Relaxed surfaces of Zr2C2CaO (P4/nmm)

Miller indices refer to the conventional cell with roughly a = 3.3 Å, c = 14.4 Å. A slab's termination, or an adsorbate's site, needn't be the most stable one. Unless it was free, the lattice is the bulk crystal's, which may come from another functional.

A (001) slab (4 C, 2 Ca, 2 O and 4 Zr atoms), relaxed in RPBE:
12
Lattice="3.3569 0 0 0 3.3569 0 0 0 27.1171" pbc="T T F"
Ca 0.839 0.839 7.538
O 2.518 2.518 7.641
C 0.839 0.839 10.024
Zr 2.518 2.518 10.023
Zr 0.839 0.839 12.383
C 2.518 2.518 12.367
Zr 2.518 2.518 14.734
C 0.839 0.839 14.751
Zr 0.839 0.839 17.094
C 2.518 2.518 17.093
O 0.839 0.839 19.476
Ca 2.518 2.518 19.579

A (001) slab with H added as an adsorbate (16 C, 8 Ca, 1 H, 8 O and 16 Zr atoms), relaxed in RPBE with the first 24 atoms held:
49
Lattice="6.7139 0 0 0 6.7139 0 0 0 27.1171" pbc="T T F"
Ca 0.839 0.839 6.288
Ca 4.196 0.839 6.288
Ca 0.839 4.196 6.288
Ca 4.196 4.196 6.288
O 2.518 2.518 6.391
O 5.875 2.518 6.391
O 2.518 5.875 6.391
O 5.875 5.875 6.391
C 0.839 0.839 8.774
C 4.196 0.839 8.774
Zr 2.518 2.518 8.773
Zr 5.875 2.518 8.773
C 0.839 4.196 8.774
C 4.196 4.196 8.774
Zr 2.518 5.875 8.773
Zr 5.875 5.875 8.773
Zr 0.839 0.839 11.133
Zr 4.196 0.839 11.133
C 2.518 2.518 11.117
C 5.875 2.518 11.117
Zr 0.839 4.196 11.133
Zr 4.196 4.196 11.133
C 2.518 5.875 11.117
C 5.875 5.875 11.117
C 0.839 0.839 13.496
C 4.196 0.839 13.509
Zr 2.527 2.527 13.466
Zr 5.865 2.527 13.466
C 0.839 4.196 13.509
C 4.196 4.196 13.521
Zr 2.527 5.865 13.465
Zr 5.865 5.865 13.465
Zr 0.839 0.839 15.671
Zr 4.196 0.839 15.836
Zr 0.839 4.196 15.835
Zr 4.196 4.195 15.82
C 2.506 2.506 15.875
C 5.886 2.506 15.875
C 2.506 5.886 15.875
C 5.886 5.886 15.875
O 4.196 0.844 18.322
O 0.839 4.2 18.323
O 4.196 4.2 18.335
Ca 2.557 2.561 18.37
Ca 5.835 2.561 18.37
Ca 2.557 5.839 18.371
Ca 5.835 5.839 18.371
O 0.839 0.842 19.161
H 0.839 0.842 20.134

A (001) slab with H added as an adsorbate (16 C, 8 Ca, 1 H, 8 O and 16 Zr atoms), relaxed in RPBE with the first 24 atoms held:
49
Lattice="6.7139 0 0 0 6.7139 0 0 0 27.1171" pbc="T T F"
Ca 0.839 0.839 6.288
Ca 4.196 0.839 6.288
Ca 0.839 4.196 6.288
Ca 4.196 4.196 6.288
O 2.518 2.518 6.391
O 5.875 2.518 6.391
O 2.518 5.875 6.391
O 5.875 5.875 6.391
C 0.839 0.839 8.774
C 4.196 0.839 8.774
Zr 2.518 2.518 8.773
Zr 5.875 2.518 8.773
C 0.839 4.196 8.774
C 4.196 4.196 8.774
Zr 2.518 5.875 8.773
Zr 5.875 5.875 8.773
Zr 0.839 0.839 11.133
Zr 4.196 0.839 11.133
C 2.518 2.518 11.117
C 5.875 2.518 11.117
Zr 0.839 4.196 11.133
Zr 4.196 4.196 11.133
C 2.518 5.875 11.117
C 5.875 5.875 11.117
C 0.839 0.836 13.482
C 4.196 0.843 13.498
Zr 2.521 2.518 13.508
Zr 5.871 2.518 13.508
C 0.839 4.2 13.482
C 4.196 4.192 13.498
Zr 2.515 5.875 13.51
Zr 5.877 5.875 13.51
C 2.515 2.518 15.846
C 5.878 2.518 15.846
C 2.54 5.875 15.833
C 5.853 5.875 15.833
Zr 0.839 0.848 15.905
Zr 4.196 0.846 15.916
Zr 0.839 4.187 15.905
Zr 4.196 4.19 15.916
O 0.839 0.762 18.042
O 0.839 4.273 18.042
O 4.196 0.838 18.193
O 4.196 4.197 18.193
Ca 2.521 5.875 18.362
Ca 5.871 5.875 18.362
Ca 2.445 2.518 18.527
Ca 5.947 2.518 18.527
H 0.839 2.518 20.274

A (001) slab (16 C, 8 Ca, 8 O and 16 Zr atoms), relaxed in RPBE with the first 24 atoms held:
48
Lattice="6.7139 0 0 0 6.7139 0 0 0 27.1171" pbc="T T F"
Ca 0.839 0.839 6.288
Ca 4.196 0.839 6.288
Ca 0.839 4.196 6.288
Ca 4.196 4.196 6.288
O 2.518 2.518 6.391
O 5.875 2.518 6.391
O 2.518 5.875 6.391
O 5.875 5.875 6.391
C 0.839 0.839 8.774
C 4.196 0.839 8.774
Zr 2.518 2.518 8.773
Zr 5.875 2.518 8.773
C 0.839 4.196 8.774
C 4.196 4.196 8.774
Zr 2.518 5.875 8.773
Zr 5.875 5.875 8.773
Zr 0.839 0.839 11.133
Zr 4.196 0.839 11.133
C 2.518 2.518 11.117
C 5.875 2.518 11.117
Zr 0.839 4.196 11.133
Zr 4.196 4.196 11.133
C 2.518 5.875 11.117
C 5.875 5.875 11.117
C 0.839 0.839 13.504
C 4.196 0.839 13.502
Zr 2.518 2.518 13.487
Zr 5.874 2.518 13.487
C 0.839 4.196 13.502
C 4.196 4.196 13.504
Zr 2.518 5.874 13.487
Zr 5.874 5.874 13.487
Zr 0.839 0.839 15.84
Zr 4.196 0.839 15.85
C 2.517 2.517 15.846
C 5.876 2.517 15.846
Zr 0.839 4.196 15.85
C 2.517 5.876 15.846
C 5.876 5.876 15.846
Zr 4.196 4.196 15.851
O 0.839 0.839 18.239
O 4.196 0.839 18.222
O 0.839 4.196 18.222
O 4.196 4.196 18.22
Ca 2.516 2.516 18.328
Ca 5.876 2.516 18.328
Ca 2.516 5.876 18.328
Ca 5.876 5.876 18.328
